Relaxed structures: GaAs0.25P0.75/GaAs0.625P0.375 on AlAs(001)

Each layer is strained to the substrate's lattice, and an alloy is one quasirandom cell.

Bulk GaAs0.25P0.75, strained in its (001) plane (4 As, 16 Ga and 12 P atoms), relaxed in r2SCAN+rVV10:
32
Lattice="8.0115 0 0 0 8.0115 0 0 0 10.6574" pbc="T T T"
Ga 4.009 4.062 0.69
Ga 8.008 4.054 0.698
Ga 4.052 7.956 0.655
Ga 7.965 7.963 0.668
P 2.01 4.03 2.007
P 6.001 4.027 2.011
As 2.011 7.992 2.009
P 6 7.99 2.014
Ga 2.048 2.05 3.331
Ga 5.963 2.006 3.301
Ga 2.006 5.966 3.385
Ga 6.005 6.005 3.355
P 4.011 2.011 4.675
As 8.006 2.009 4.673
P 4.011 6.001 4.676
P 8.006 6.001 4.673
Ga 4.013 4.016 5.996
Ga 8.006 4.057 6.027
Ga 0.001 7.959 6.017
Ga 4.005 8.002 5.984
P 2.009 4.026 7.318
P 6.004 4.025 7.314
P 2.009 7.991 7.315
P 6.002 7.991 7.312
Ga 2.002 2.002 8.591
Ga 6.009 2.008 8.579
Ga 2.009 6.009 8.668
Ga 6.002 6.001 8.654
As 4.013 2.009 9.982
As 8.004 2.009 9.984
P 4.014 6.001 9.976
P 8.003 6.003 9.979

A superlattice of the two layers (23 As, 48 Ga and 25 P atoms), relaxed in r2SCAN:
96
Lattice="8.0115 0 0 0 8.0115 0 0 0 32.4307" pbc="T T T"
Ga 8.008 4.01 0.736
Ga 4.009 4.056 0.69
Ga 4.052 7.961 0.658
Ga 7.962 8.008 0.706
P 2.019 4.02 2.023
P 5.992 4.018 2.026
As 2.018 8.001 2.025
P 5.991 7.999 2.031
Ga 5.953 2.007 3.32
Ga 2.059 2.05 3.353
Ga 2.008 5.965 3.388
Ga 6.004 6.004 3.358
P 4.013 2.011 4.699
As 8.005 2.009 4.677
P 4.012 6 4.68
P 8.006 6.001 4.673
Ga 4.013 4.019 6.005
Ga 8.007 4.057 6.026
Ga 0.001 7.958 6.017
Ga 4.005 7.997 5.989
P 2.007 4.028 7.317
P 6.006 4.026 7.313
P 2.008 7.989 7.315
P 6.004 7.99 7.312
Ga 2.002 2.002 8.583
Ga 6.01 2.008 8.574
Ga 6.003 6.001 8.649
Ga 2.009 6.009 8.665
As 4.013 2.01 9.973
As 8.005 2.01 9.975
P 4.015 6.001 9.968
P 8.003 6.002 9.969
Ga 4.01 4.062 11.338
Ga 8.008 4.056 11.344
Ga 4.052 7.956 11.299
Ga 7.965 7.962 11.308
As 2.008 7.991 12.649
P 2.009 4.031 12.65
P 6.003 4.028 12.653
P 6.003 7.988 12.652
Ga 5.971 2.004 13.932
Ga 2.043 2.049 13.965
Ga 2.005 5.967 14.025
Ga 6.005 6.007 13.992
P 4.014 2.009 15.292
As 8.005 2.008 15.316
P 4.013 6.003 15.312
P 8.004 6.003 15.314
Ga 4.006 0.002 16.608
Ga 4.016 4.004 16.613
Ga 8.001 4.059 16.667
Ga 0 7.957 16.664
As 2.02 4.02 18.026
As 5.991 4.02 18.045
As 2.02 7.998 18.044
As 5.991 7.998 18.046
Ga 2.006 2.013 19.414
Ga 6.005 2.009 19.421
Ga 2.058 5.999 19.461
Ga 5.953 6.002 19.466
As 0.001 2.019 20.818
As 4.004 2.018 20.822
As 0.001 5.994 20.814
P 4.004 5.992 20.823
Ga 4.005 7.96 22.141
Ga 4.005 4.056 22.214
Ga 0 8.01 22.185
Ga 0 4.01 22.252
P 2.015 4.02 23.549
P 5.996 4.02 23.55
As 2.017 8 23.555
As 5.994 8 23.556
Ga 2.053 2.054 24.885
Ga 5.958 2.055 24.887
Ga 2.005 5.961 24.923
Ga 6.006 5.96 24.926
As 0.002 2.019 26.24
P 4.004 2.021 26.236
P 0.002 5.989 26.232
P 4.004 5.99 26.233
Ga 4.005 8.008 27.525
Ga 4.002 4.008 27.558
Ga 0.004 4.06 27.606
Ga 0 7.955 27.571
As 2.018 4.021 28.988
As 5.994 4.02 28.967
As 2.018 7.995 28.961
As 5.993 7.995 28.958
Ga 6.007 2.006 30.34
Ga 2.004 1.996 30.356
Ga 2.058 6.014 30.404
Ga 5.953 6.002 30.385
As 4.014 2.007 31.748
As 8.002 2.007 31.75
As 8.002 6.004 31.747
P 4.015 6.003 31.752
